Relaxed structures from a DFT study of Te(SiMe3)2 adsorbed on α-cristobalite SiO2(101) with 4.9 single silanols per nm²

They can include metastable forms and reference structures, such as a clean host or a free molecule. Learned potentials proposed many of the starting structures, and made any amorphous part.

A slab (C6H34O64Si34Te), relaxed in r2SCAN+rVV10 with the first 40 atoms held:
139
Lattice="12.8567 0 0 -2.0524 12.6918 0 0 0 32" pbc="T T F"
H 7.08 2.814 5
H 3.353 5.987 5
H -0.375 9.16 5
H 8.755 12.333 5
H 1.73 0.184 5.474
H 10.859 3.357 5.474
H 7.132 6.53 5.474
H 3.405 9.703 5.474
O 5.86 1.102 6.332
O 2.133 4.275 6.332
O 11.262 7.448 6.332
O 7.535 10.621 6.332
Si 6.589 2.542 6.355
Si 2.862 5.715 6.355
Si -0.866 8.888 6.355
Si 8.264 12.061 6.355
Si 2.254 0.294 6.843
O 9.267 0.518 6.773
Si 11.383 3.467 6.843
O 5.539 3.691 6.773
Si 7.656 6.64 6.843
O 1.812 6.864 6.773
Si 3.929 9.813 6.843
O 10.941 10.037 6.773
O 0 2.816 6.898
O 9.129 5.989 6.898
O 5.402 9.162 6.898
O 1.675 12.335 6.898
Si 5.232 0.017 7.345
O 2.383 1.84 7.29
Si 1.505 3.19 7.345
O 11.512 5.013 7.29
Si 10.634 6.363 7.345
O 7.785 8.186 7.29
Si 6.907 9.536 7.345
O 4.058 11.358 7.29
O 7.806 2.577 7.414
O 4.078 5.75 7.414
O 0.351 8.923 7.414
O 9.48 12.096 7.414
Si 5.372 4.893 7.843
Si 9.105 1.719 7.855
O 10.408 2.673 7.865
O 6.682 5.84 7.867
Si 1.653 8.065 7.851
O 2.953 9.023 7.862
Si 10.78 11.236 7.854
O -0.776 12.193 7.863
O 5.258 0.659 8.825
O 1.5 3.823 8.831
O 10.678 6.983 8.834
O 6.944 10.176 8.824
O 5.105 4.321 9.326
O 1.491 7.485 9.348
O 10.595 10.649 9.349
O 8.91 1.158 9.359
O 5.545 8.459 10.225
O 1.749 11.676 10.22
Si 4.594 0.394 10.266
O 0.089 2.167 10.299
Si 0.867 3.588 10.296
O 9.268 5.304 10.274
Si 10.04 6.727 10.29
Si 6.291 9.896 10.266
O 3.579 1.593 10.629
O 9.006 7.928 10.612
O 5.247 11.076 10.615
O -0.141 4.793 10.668
Si 5.663 4.481 10.831
Si 9.386 1.332 10.898
O 7.134 3.829 10.901
Si 1.987 7.707 10.876
Si 11.083 10.851 10.882
O 10.86 0.724 11.121
O 3.457 7.088 11.125
O -0.299 10.242 11.119
O 2.108 9.275 11.237
O 9.478 2.885 11.344
Si 8.628 4.262 11.332
O 5.819 6.033 11.261
O -1.67 12.416 11.254
O 5.759 0.385 11.389
Si 12.405 1.099 11.398
O 2.059 3.605 11.389
O 11.187 6.753 11.428
Si 5.011 7.428 11.364
O 7.452 9.921 11.393
Si 1.245 10.633 11.361
Si 8.775 9.058 11.749
O 8.352 0.504 11.833
Si 3.363 2.732 11.76
O 4.654 3.704 11.826
Si -0.317 5.937 11.811
O 0.937 6.951 11.834
O 10.041 10.057 11.836
Si 5.02 12.209 11.751
O 8.687 5.016 12.777
O 5.256 8.109 12.828
O 1.46 11.31 12.827
O 12.553 1.717 12.892
H 6.175 8.1 13.134
H 0.594 1.888 13.206
O 3.019 2.058 13.2
O 8.426 8.329 13.167
H 2.364 11.281 13.169
O 4.687 11.489 13.175
O -0.408 5.32 13.301
H 8.824 7.46 13.303
H 5.027 10.596 13.301
H 3.451 1.225 13.419
H 8.232 4.501 13.472
H 11.771 4.666 13.495
H 4.673 5.471 13.935
H 10.43 3.052 14.004
H 9.482 0.207 14.218
Te 6.778 2.559 14.55
H 3.651 4.319 14.794
C 4.391 5.111 14.925
H 7.423 6.244 15.026
C 10.303 3.231 15.074
H 10.069 4.285 15.236
C 9.395 0.33 15.3
H 3.914 5.939 15.458
H 11.256 3.009 15.564
H 10.355 0.058 15.748
Si 8.972 2.092 15.736
H 6.582 12.325 15.656
Si 5.869 4.511 15.888
C 7.16 5.862 16.014
H 8.076 5.521 16.5
H 6.764 6.698 16.598
H 4.597 3.157 17.521
C 8.8 2.309 17.585
C 5.341 3.952 17.591
H 8.588 3.345 17.855
H 8.004 1.682 17.988
H 9.738 2.025 18.072
H 4.891 4.791 18.129
H 6.177 3.579 18.183

A slab (C6H34O64Si34Te), relaxed in r2SCAN+rVV10 with the first 40 atoms held:
139
Lattice="12.8567 0 0 -2.0524 12.6918 0 0 0 32" pbc="T T F"
H 7.08 2.814 5
H 3.353 5.987 5
H -0.375 9.16 5
H 8.755 12.333 5
H 1.73 0.184 5.474
H 10.859 3.357 5.474
H 7.132 6.53 5.474
H 3.405 9.703 5.474
O 5.86 1.102 6.332
O 2.133 4.275 6.332
O 11.262 7.448 6.332
O 7.535 10.621 6.332
Si 6.589 2.542 6.355
Si 2.862 5.715 6.355
Si -0.866 8.888 6.355
Si 8.264 12.061 6.355
Si 2.254 0.294 6.843
O 9.267 0.518 6.773
Si 11.383 3.467 6.843
O 5.539 3.691 6.773
Si 7.656 6.64 6.843
O 1.812 6.864 6.773
Si 3.929 9.813 6.843
O 10.941 10.037 6.773
O 0 2.816 6.898
O 9.129 5.989 6.898
O 5.402 9.162 6.898
O 1.675 12.335 6.898
Si 5.232 0.017 7.345
O 2.383 1.84 7.29
Si 1.505 3.19 7.345
O 11.512 5.013 7.29
Si 10.634 6.363 7.345
O 7.785 8.186 7.29
Si 6.907 9.536 7.345
O 4.058 11.358 7.29
O 7.806 2.577 7.414
O 4.078 5.75 7.414
O 0.351 8.923 7.414
O 9.48 12.096 7.414
Si 1.645 8.066 7.844
Si 9.105 1.717 7.854
O 10.406 2.675 7.864
Si 5.378 4.893 7.854
O 6.68 5.847 7.865
O 2.955 9.012 7.867
Si 10.783 11.238 7.851
O -0.774 12.196 7.862
O 5.271 0.658 8.823
O 1.531 3.833 8.824
O 10.629 6.995 8.832
O 6.953 10.158 8.833
O 8.921 1.124 9.346
O 1.376 7.497 9.328
O 10.622 10.658 9.348
O 5.186 4.332 9.359
O 0.072 2.158 10.216
O 1.824 11.628 10.224
Si 4.619 0.375 10.265
Si 0.867 3.566 10.266
O 9.218 5.341 10.304
Si 9.999 6.761 10.299
O 5.545 8.477 10.269
Si 6.316 9.9 10.289
O 3.571 1.552 10.614
O -0.145 4.766 10.632
O 5.279 11.099 10.612
O 8.993 7.967 10.672
Si 1.938 7.655 10.832
Si 9.41 1.327 10.878
Si 5.66 4.505 10.898
O 3.409 7.004 10.896
Si -1.738 10.882 10.874
O 10.885 0.718 11.114
O 7.135 3.899 11.127
O -0.268 10.262 11.125
O 9.515 2.893 11.244
O -1.614 12.45 11.234
O 5.751 6.058 11.344
Si 4.902 7.437 11.329
O 2.094 9.205 11.267
O 5.781 0.404 11.392
Si 12.428 1.113 11.357
O 2.032 3.553 11.389
Si 8.681 4.267 11.398
O 11.193 6.777 11.39
O 7.462 9.928 11.426
Si 1.286 10.601 11.365
Si 5.049 12.229 11.748
O 8.369 0.536 11.836
Si 3.346 2.686 11.75
O 4.624 3.675 11.828
Si -0.36 5.906 11.763
O 0.933 6.877 11.828
Si 8.815 9.114 11.813
O 10.069 10.129 11.834
O -0.217 1.791 12.824
O 4.962 8.2 12.769
O 1.529 11.286 12.828
O 8.84 4.872 12.897
H 2.448 11.274 13.135
H 0.686 1.758 13.169
O 3.019 1.965 13.175
H 9.739 5.038 13.209
O -0.7 5.233 13.206
O 4.697 11.502 13.166
H 3.345 1.065 13.288
O 8.726 8.504 13.305
H 5.095 10.634 13.305
H -0.264 4.404 13.425
H 4.515 7.687 13.471
H 8.059 7.841 13.503
H 6.724 6.243 13.895
H 0.99 8.642 14.017
H 5.815 3.37 14.116
Te 3.106 5.72 14.553
H -0.007 7.458 14.865
C 6.642 6.399 14.973
C 0.725 8.256 15.002
H 3.72 9.423 15.012
C 5.757 3.489 15.2
H 6.413 7.449 15.17
H 7.614 6.165 15.419
H 5.01 2.787 15.575
H 6.731 3.221 15.62
H 0.246 9.067 15.559
Si 5.339 5.246 15.662
Si 2.232 7.664 15.924
C 3.51 9.03 16.009
H 4.452 8.701 16.451
H 3.127 9.857 16.615
C 5.23 5.444 17.517
H 1.027 6.29 17.592
C 1.764 7.094 17.64
H 5.039 6.48 17.804
H 4.441 4.821 17.941
H 6.181 5.145 17.968
H 2.622 6.729 18.205
H 1.322 7.926 18.197

A slab (C6H34O64Si34Te), relaxed in r2SCAN+rVV10 with the first 40 atoms held:
139
Lattice="12.8567 0 0 -2.0524 12.6918 0 0 0 32" pbc="T T F"
H 7.08 2.814 5
H 3.353 5.987 5
H -0.375 9.16 5
H 8.755 12.333 5
H 1.73 0.184 5.474
H 10.859 3.357 5.474
H 7.132 6.53 5.474
H 3.405 9.703 5.474
O 5.86 1.102 6.332
O 2.133 4.275 6.332
O 11.262 7.448 6.332
O 7.535 10.621 6.332
Si 6.589 2.542 6.355
Si 2.862 5.715 6.355
Si -0.866 8.888 6.355
Si 8.264 12.061 6.355
Si 2.254 0.294 6.843
O 9.267 0.518 6.773
Si 11.383 3.467 6.843
O 5.539 3.691 6.773
Si 7.656 6.64 6.843
O 1.812 6.864 6.773
Si 3.929 9.813 6.843
O 10.941 10.037 6.773
O 0 2.816 6.898
O 9.129 5.989 6.898
O 5.402 9.162 6.898
O 1.675 12.335 6.898
Si 5.232 0.017 7.345
O 2.383 1.84 7.29
Si 1.505 3.19 7.345
O 11.512 5.013 7.29
Si 10.634 6.363 7.345
O 7.785 8.186 7.29
Si 6.907 9.536 7.345
O 4.058 11.358 7.29
O 7.806 2.577 7.414
O 4.078 5.75 7.414
O 0.351 8.923 7.414
O 9.48 12.096 7.414
Si 1.646 8.064 7.85
Si 9.106 1.719 7.854
O 10.408 2.674 7.864
Si 5.376 4.892 7.854
O 6.68 5.846 7.864
O 2.953 9.015 7.865
Si 10.782 11.239 7.853
O -0.774 12.196 7.863
O 5.259 0.655 8.824
O 1.541 3.834 8.821
O 10.651 7.001 8.826
O 6.929 10.158 8.836
O 1.403 7.493 9.341
O 8.918 1.155 9.357
O 5.176 4.319 9.352
O 10.609 10.675 9.356
O 0.076 2.156 10.208
O 9.198 5.337 10.243
O 5.448 8.514 10.241
O 1.784 11.649 10.239
Si 4.595 0.389 10.263
Si 0.863 3.571 10.254
Si 9.988 6.752 10.271
Si 6.272 9.91 10.288
O 3.559 1.582 10.597
O -0.16 4.771 10.59
O 8.975 7.959 10.618
O 5.275 11.135 10.633
Si 9.394 1.366 10.892
Si 5.648 4.514 10.89
Si 1.914 7.665 10.865
Si 11.082 10.888 10.892
O 3.382 7.018 11.017
O 10.868 0.757 11.134
O 7.123 3.908 11.118
O -0.304 10.277 11.149
O 9.506 2.93 11.278
O 5.752 6.077 11.289
Si 4.906 7.454 11.343
O 2.054 9.222 11.278
O -1.658 12.454 11.275
O 5.755 0.428 11.388
Si 12.414 1.137 11.363
O 2.015 3.573 11.39
Si 8.662 4.303 11.378
O 11.156 6.756 11.389
O 7.43 9.899 11.418
Si 1.252 10.619 11.382
Si 3.336 2.707 11.742
Si -0.389 5.884 11.746
O 8.351 0.577 11.844
O 4.604 3.706 11.831
O 0.885 6.88 11.84
Si 8.783 9.079 11.777
O 10.019 10.119 11.832
Si 5.029 12.271 11.761
O -0.219 1.859 12.813
O 8.831 4.997 12.841
O 5.072 8.186 12.777
O 1.498 11.309 12.841
H 0.684 1.816 13.156
O 2.997 1.971 13.158
H -0.473 4.205 13.217
O -0.714 5.139 13.158
H 9.732 5.064 13.183
O 8.67 8.385 13.238
H 2.41 11.274 13.165
O 4.656 11.595 13.193
H 3.333 1.074 13.274
H 8.319 7.487 13.271
H 2.969 5.527 13.423
H 5.335 7.623 13.536
H 5.194 10.862 13.51
C 2.689 5.229 14.435
H 3.114 8.492 14.373
H 1.596 5.235 14.489
H 6.725 9.653 14.531
H 3.037 4.208 14.601
H 1.683 8.136 15.346
H 5.135 9.848 15.318
C 2.778 8.143 15.351
Te 5.898 6.173 15.491
C 6.211 9.78 15.487
Si 3.371 6.407 15.707
H 8.96 8.106 15.89
H 6.546 10.717 15.942
H 3.098 8.862 16.108
Si 6.604 8.335 16.608
C 8.447 8.191 16.85
H 8.823 9.089 17.349
C 2.858 5.887 17.427
H 1.768 5.935 17.517
H 8.708 7.328 17.464
H 3.171 4.863 17.634
H 4.649 8.655 18.116
H 3.289 6.532 18.193
C 5.726 8.537 18.245
H 6.099 9.431 18.754
H 5.897 7.679 18.897

A slab (C6H34O64Si34Te), relaxed in r2SCAN+rVV10 with the first 40 atoms held:
139
Lattice="12.8567 0 0 -2.0524 12.6918 0 0 0 32" pbc="T T F"
H 7.08 2.814 5
H 3.353 5.987 5
H -0.375 9.16 5
H 8.755 12.333 5
H 1.73 0.184 5.474
H 10.859 3.357 5.474
H 7.132 6.53 5.474
H 3.405 9.703 5.474
O 5.86 1.102 6.332
O 2.133 4.275 6.332
O 11.262 7.448 6.332
O 7.535 10.621 6.332
Si 6.589 2.542 6.355
Si 2.862 5.715 6.355
Si -0.866 8.888 6.355
Si 8.264 12.061 6.355
Si 2.254 0.294 6.843
O 9.267 0.518 6.773
Si 11.383 3.467 6.843
O 5.539 3.691 6.773
Si 7.656 6.64 6.843
O 1.812 6.864 6.773
Si 3.929 9.813 6.843
O 10.941 10.037 6.773
O 0 2.816 6.898
O 9.129 5.989 6.898
O 5.402 9.162 6.898
O 1.675 12.335 6.898
Si 5.232 0.017 7.345
O 2.383 1.84 7.29
Si 1.505 3.19 7.345
O 11.512 5.013 7.29
Si 10.634 6.363 7.345
O 7.785 8.186 7.29
Si 6.907 9.536 7.345
O 4.058 11.358 7.29
O 7.806 2.577 7.414
O 4.078 5.75 7.414
O 0.351 8.923 7.414
O 9.48 12.096 7.414
Si 9.101 1.718 7.85
O 10.407 2.669 7.866
Si 5.38 4.893 7.853
O 6.681 5.85 7.863
Si 1.651 8.066 7.853
O 2.954 9.02 7.863
Si 10.778 11.238 7.853
O -0.775 12.192 7.864
O 5.249 0.654 8.826
O 1.527 3.812 8.836
O 10.661 7.001 8.823
O 6.944 10.18 8.821
O 8.859 1.146 9.341
O 5.209 4.329 9.357
O 1.463 7.5 9.356
O 10.577 10.664 9.351
O 0.044 2.17 10.241
O 9.234 5.305 10.238
O 5.474 8.506 10.207
O 1.739 11.686 10.245
Si 4.585 0.408 10.272
Si 0.869 3.565 10.288
Si 9.995 6.736 10.262
Si 6.264 9.919 10.253
O 3.575 1.617 10.618
O -0.128 4.791 10.632
O 8.959 7.93 10.595
O 5.242 11.121 10.587
Si 9.368 1.321 10.866
Si 5.679 4.545 10.893
Si 1.938 7.713 10.891
Si 11.049 10.861 10.889
O 10.836 0.674 11.02
O 3.412 7.104 11.136
O -0.334 10.253 11.118
O 7.149 3.933 11.154
Si 12.361 1.109 11.343
O 9.508 2.878 11.275
O 5.796 6.112 11.273
O 2.051 9.277 11.275
O -1.704 12.423 11.287
O 5.752 0.409 11.391
O 2.025 3.554 11.419
Si 8.705 4.275 11.383
O 11.154 6.773 11.388
Si 4.958 7.485 11.363
O 7.415 9.92 11.39
Si 1.205 10.649 11.378
Si 8.736 9.054 11.741
Si 5.013 12.231 11.745
O 8.337 0.538 11.84
Si 3.38 2.737 11.778
O 4.615 3.779 11.832
Si -0.375 5.927 11.76
O 0.893 6.927 11.843
O 10.004 10.054 11.83
O 12.529 1.841 12.777
O 8.955 4.965 12.841
O 5.181 8.208 12.812
O 1.372 11.34 12.843
O 3.27 2.045 13.24
H 9.867 4.93 13.163
O -0.747 5.253 13.193
H 6.085 8.166 13.155
O 8.398 8.317 13.157
H 4.926 10.546 13.21
H 2.272 11.409 13.186
O 4.695 11.483 13.158
H 2.906 1.153 13.277
H 8.734 7.421 13.273
H 8.392 11.89 13.405
H -0.063 1.279 13.536
H -0.204 4.524 13.515
H 10.578 2.163 14.372
C 8.104 11.589 14.414
H 1.326 3.321 14.542
H 7.01 11.593 14.458
H 8.453 10.568 14.58
H 9.139 1.801 15.332
C 10.234 1.808 15.346
H -0.27 3.514 15.319
C 0.805 3.448 15.495
Te -1.555 12.532 15.499
Si 10.826 0.07 15.697
H 3.555 1.782 15.914
H 1.135 4.386 15.951
H 10.55 2.522 16.109
Si 1.194 2.004 16.618
C 3.036 1.865 16.87
H 3.406 2.764 17.373
C 8.247 12.233 17.41
H 3.296 1.002 17.485
H 7.157 12.281 17.492
H 8.558 11.207 17.614
H 12.087 2.309 18.12
H 10.726 0.182 18.183
C 0.308 2.203 18.252
H 0.67 3.103 18.76
H 0.487 1.349 18.907

The free adsorbate (C6H18Si2Te), relaxed in r2SCAN+rVV10:
27
C6H18Si2Te
Te -0.911 -1.018 -1.403
C 1.299 -1.153 1.499
Si 1.362 -1.33 -0.363
C 2.589 -0.11 -1.072
C 1.874 -3.07 -0.816
H 1.046 -0.137 1.806
H 0.567 -1.833 1.937
H 2.28 -1.391 1.921
H 3.581 -0.282 -0.642
H 2.305 0.921 -0.862
H 2.665 -0.221 -2.155
H 1.887 -3.211 -1.898
H 1.193 -3.808 -0.389
H 2.88 -3.275 -0.439
C -2.195 0.509 1.629
Si -1.657 1 -0.094
C -0.311 2.295 0.006
C -3.121 1.68 -1.036
H -1.376 0.073 2.202
H -3.001 -0.225 1.589
H -2.559 1.387 2.172
H 0.55 1.951 0.581
H 0.038 2.582 -0.987
H -0.701 3.19 0.5
H -3.911 0.933 -1.137
H -3.54 2.541 -0.508
H -2.834 2.003 -2.038
